Relaxed surfaces of ScAlAs2 (I-42d)

Miller indices refer to the conventional cell with roughly a = 5.8 Å, c = 11.4 Å. A slab's termination, or an adsorbate's site, needn't be the most stable one. Unless it was free, the lattice is the bulk crystal's, which may come from another functional.

A (102) slab (12 Al, 24 As and 12 Sc atoms), relaxed in r2SCAN+rVV10:
48
Lattice="6.0004 0 0 0 16.2097 0 0 0 25.1878" pbc="T T F"
As 4.496 2.007 7.203
As 4.556 5.966 7.288
As 4.364 14.097 7.3
As 4.367 9.921 7.387
Sc 5.833 12.013 7.639
Sc 5.91 16.112 7.618
Al 5.623 3.952 8.01
Al 5.604 7.978 8.044
Sc 3.138 1.784 9.401
Sc 3.049 5.905 9.436
Al 3.06 9.946 9.448
Al 3.14 13.962 9.418
As 1.502 8.027 9.522
As 1.688 11.972 9.485
As 1.471 3.827 9.553
As 1.604 15.878 9.611
As 4.568 13.866 11.432
As 4.742 1.618 11.492
As 4.392 9.733 11.535
Al 0.108 3.648 11.606
As 4.546 5.544 11.598
Sc 0.097 11.74 11.582
Al 0.094 15.784 11.564
Sc 0.051 7.701 11.694
Sc 3.051 1.455 13.494
As 1.545 3.612 13.589
Al 3.108 5.508 13.582
Al 3.094 9.582 13.624
Sc 3.097 13.626 13.606
As 1.742 7.538 13.696
As 1.391 15.633 13.653
As 1.567 11.5 13.756
As 4.471 5.33 15.635
As 4.604 9.488 15.576
As 4.503 1.129 15.666
As 4.688 13.394 15.702
Al 0.06 15.42 15.74
Sc 0.049 3.251 15.752
Sc 0.138 7.372 15.787
Al 0.139 11.404 15.77
Al 2.604 1.178 17.144
Al 2.622 5.204 17.177
Sc 2.833 13.353 17.549
Sc 2.91 9.254 17.57
As 1.367 15.445 17.801
As 1.556 3.19 17.9
As 1.364 11.269 17.888
As 1.496 7.15 17.985

A (102) slab (18 Al, 36 As and 18 Sc atoms), relaxed in r2SCAN+rVV10 with the first 24 atoms held:
72
Lattice="6.0004 0 0 0 16.2097 0 0 0 31.2382" pbc="T T F"
As 1.5 3.58 13.5
Sc 3 1.441 13.602
Al 3 5.494 13.602
As 1.652 7.52 13.602
Al 3 9.546 13.602
Sc 3 13.599 13.602
As 1.349 15.625 13.602
As 1.5 11.46 13.704
As 4.5 9.463 15.517
Sc 0 3.272 15.619
As 4.349 5.299 15.619
Sc 0 7.325 15.619
Al 0 11.377 15.619
As 4.652 13.404 15.619
Al 0 15.43 15.619
As 4.5 1.134 15.721
As 1.5 15.347 17.534
Al 3 1.051 17.636
As 1.652 3.077 17.636
Al 3 5.104 17.636
Sc 3 9.156 17.636
As 1.349 11.182 17.636
Sc 3 13.209 17.636
As 1.5 7.018 17.738
As 4.361 1.98 7.233
As 4.443 5.944 7.264
As 4.278 9.916 7.339
As 4.283 14.069 7.289
Sc 5.767 11.993 7.592
Sc 5.808 16.097 7.598
Al 5.51 3.932 7.985
Al 5.504 7.964 7.98
Sc 3.031 1.771 9.449
Sc 2.955 5.884 9.423
As 1.42 8.012 9.434
Al 2.978 9.932 9.408
Al 3.055 13.943 9.408
As 1.359 3.816 9.521
As 1.599 11.954 9.46
As 1.505 15.854 9.582
As 4.477 13.847 11.427
As 4.636 1.588 11.548
As 4.3 9.699 11.5
Sc 6 11.713 11.546
Al 0.009 15.767 11.541
Al 5.998 3.626 11.569
As 4.44 5.525 11.603
Sc 5.963 7.667 11.597
Sc 5.963 2.93 19.641
As 4.44 5.073 19.635
As 4.3 0.898 19.738
Al 5.998 6.971 19.669
As 4.636 9.009 19.69
Al 0.009 11.04 19.697
Sc 6 15.094 19.692
As 4.477 12.96 19.811
As 1.359 6.781 21.717
As 1.505 10.953 21.657
Al 2.978 0.665 21.83
As 1.42 2.585 21.804
Sc 2.955 4.713 21.815
Sc 3.031 8.827 21.79
Al 3.055 12.864 21.83
As 1.599 14.853 21.778
Al 5.504 2.633 23.258
Al 5.51 6.665 23.253
Sc 5.808 10.71 23.64
Sc 5.767 14.814 23.647
As 4.278 0.681 23.899
As 4.283 12.738 23.949
As 4.443 4.653 23.975
As 4.361 8.617 24.005
